Relaxed structures: C2/m Pt3Si(10-1) on P4mm BaTiO3(110)

1 cell of Pt3Si(10-1) on 2 of BaTiO3(110), with [101] along [1-10]; the film is strained by +3.0% and +0.1% in the plane and −1.0% along its normal. The learned potential PET-MAD placed the film on the substrate, for up to three pairs of terminations. DFT then relaxed up to 6 Å on each side of the interface, with the rest of the substrate held and the rest of the film rigid, and the same atoms of each slab alone.

The interface (14 Ba, 42 O, 30 Pt, 10 Si and 14 Ti atoms), relaxed in r2SCAN+rVV10:
110
Lattice="0 5.6231 0 -8.0758 0 0 0 0 48" pbc="T T F"
O -6.103 1.396 7.408
O -2.065 1.396 7.408
Ba -4.04 5.618 8.429
Ba -0.002 5.618 8.429
O -4.111 2.929 8.591
O -0.073 2.929 8.591
Ti -6.017 2.592 8.672
Ti -1.979 2.592 8.672
O -6.12 4.353 9.915
O -2.082 4.353 9.915
O -6.091 1.456 10.078
O -2.053 1.456 10.078
Ba -8.06 2.79 11.428
Ba -4.022 2.79 11.428
Ti -5.972 5.542 11.385
Ti -1.935 5.542 11.385
O -4.129 5.612 11.383
O -0.091 5.612 11.383
O -6.101 1.406 12.81
O -2.063 1.406 12.81
O -6.101 4.217 12.81
O -2.063 4.217 12.81
Ba -8.063 0 14.216
Ba -4.025 0 14.216
Ti -5.989 2.812 14.216
O -4.123 2.812 14.216
Ti -1.951 2.812 14.216
O -0.085 2.812 14.216
O -6.101 1.406 15.622
O -2.063 1.406 15.622
O -6.101 4.217 15.622
O -2.063 4.217 15.622
Ti -5.989 0 17.028
O -4.123 0 17.028
Ti -1.951 0 17.028
O -0.085 0 17.028
Ba -8.063 2.812 17.028
Ba -4.025 2.812 17.028
O -6.101 1.406 18.433
O -2.063 1.406 18.433
O -6.101 4.217 18.433
O -2.063 4.217 18.433
Ba -8.063 0 19.839
Ba -4.025 0 19.839
Ti -5.989 2.812 19.839
O -4.123 2.812 19.839
Ti -1.951 2.812 19.839
O -0.085 2.812 19.839
O -6.11 1.456 21.207
O -2.069 1.417 21.258
O -6.099 4.247 21.294
O -2.064 4.222 21.29
Ba -8.022 2.834 22.596
Ba -4.064 2.824 22.627
Ti -1.942 5.615 22.607
O -4.123 0.025 22.678
O -0.121 0.024 22.669
Ti -5.963 5.579 22.728
O -6.109 1.537 23.931
O -2.064 1.468 24.026
O -6.14 4.425 24.192
O -2.105 4.375 24.185
Ti -1.928 2.798 25.194
Ti -6.003 2.63 25.386
O -4.17 2.922 25.381
O -0.081 2.921 25.371
Ba -4.009 0.026 25.843
Ba -0.058 0.039 25.794
O -6.109 1.328 26.597
O -2.119 1.81 26.785
Si -2.114 2.447 28.308
Pt -6.141 0.029 28.637
Pt -3.622 4.137 29.096
Pt -0.597 4.139 29.074
Pt -3.924 1.324 29.283
Pt -0.292 1.327 29.27
Pt -6.149 2.904 29.893
Si -2.103 0.041 30.141
Si -6.151 5.13 30.825
Pt -2.111 2.491 31.149
Pt -7.985 3.977 31.843
Pt -7.584 1.175 31.887
Pt -4.723 1.172 31.892
Pt -4.318 3.974 31.851
Pt -2.113 5.557 32.498
Si -6.154 2.784 32.905
Si -2.114 2.274 33.454
Pt -6.156 5.12 33.743
Pt -3.937 1.055 34.498
Pt -0.293 1.097 34.498
Pt -3.588 3.865 34.498
Pt -0.64 3.91 34.496
Pt -6.154 2.656 35.254
Si -2.113 5.476 35.574
Si -6.149 5.047 36.095
Pt -2.116 2.235 36.476
Pt -7.619 1.014 37.148
Pt -4.682 1.014 37.149
Pt -8.003 3.847 37.12
Pt -4.302 3.845 37.123
Pt -2.113 5.399 37.891
Si -6.152 2.679 38.111
Si -2.111 2.15 38.854
Pt -6.152 4.973 38.996
Pt -3.951 0.931 39.834
Pt -0.273 0.929 39.834
Pt -3.644 3.723 39.811
Pt -0.58 3.722 39.811
Pt -6.151 2.433 40.307
Si -2.111 5.343 40.625

The strained slab of C2/m Pt3Si(10-1) alone (30 Pt and 10 Si atoms), relaxed in r2SCAN+rVV10:
40
Lattice="0 5.6231 0 -8.0758 0 0 0 0 25.6" pbc="T T F"
Si -2.112 2.522 6.684
Pt -6.15 5.416 7.02
Pt -3.96 1.309 7.467
Pt -0.263 1.31 7.469
Pt -3.64 4.153 7.503
Pt -0.584 4.153 7.502
Pt -6.148 2.885 8.264
Si -2.111 0.115 8.457
Si -6.148 5.163 9.227
Pt -2.112 2.476 9.42
Pt -7.612 1.21 10.143
Pt -4.685 1.209 10.143
Pt -7.998 3.998 10.17
Pt -4.299 3.998 10.174
Pt -2.11 5.614 10.828
Si -6.148 2.796 11.197
Si -2.11 2.344 11.756
Pt -6.152 5.19 12.039
Pt -3.933 1.125 12.794
Pt -0.289 1.166 12.794
Pt -3.584 3.935 12.794
Pt -0.636 3.98 12.792
Pt -6.15 2.726 13.55
Si -2.11 5.546 13.87
Si -6.145 5.117 14.391
Pt -2.112 2.305 14.772
Pt -7.615 1.084 15.444
Pt -4.678 1.084 15.445
Pt -7.999 3.916 15.416
Pt -4.298 3.915 15.419
Pt -2.109 5.469 16.187
Si -6.148 2.749 16.407
Si -2.107 2.22 17.15
Pt -6.148 5.043 17.292
Pt -3.948 1.001 18.13
Pt -0.269 0.999 18.13
Pt -3.64 3.793 18.107
Pt -0.576 3.792 18.107
Pt -6.147 2.503 18.603
Si -2.107 5.413 18.921
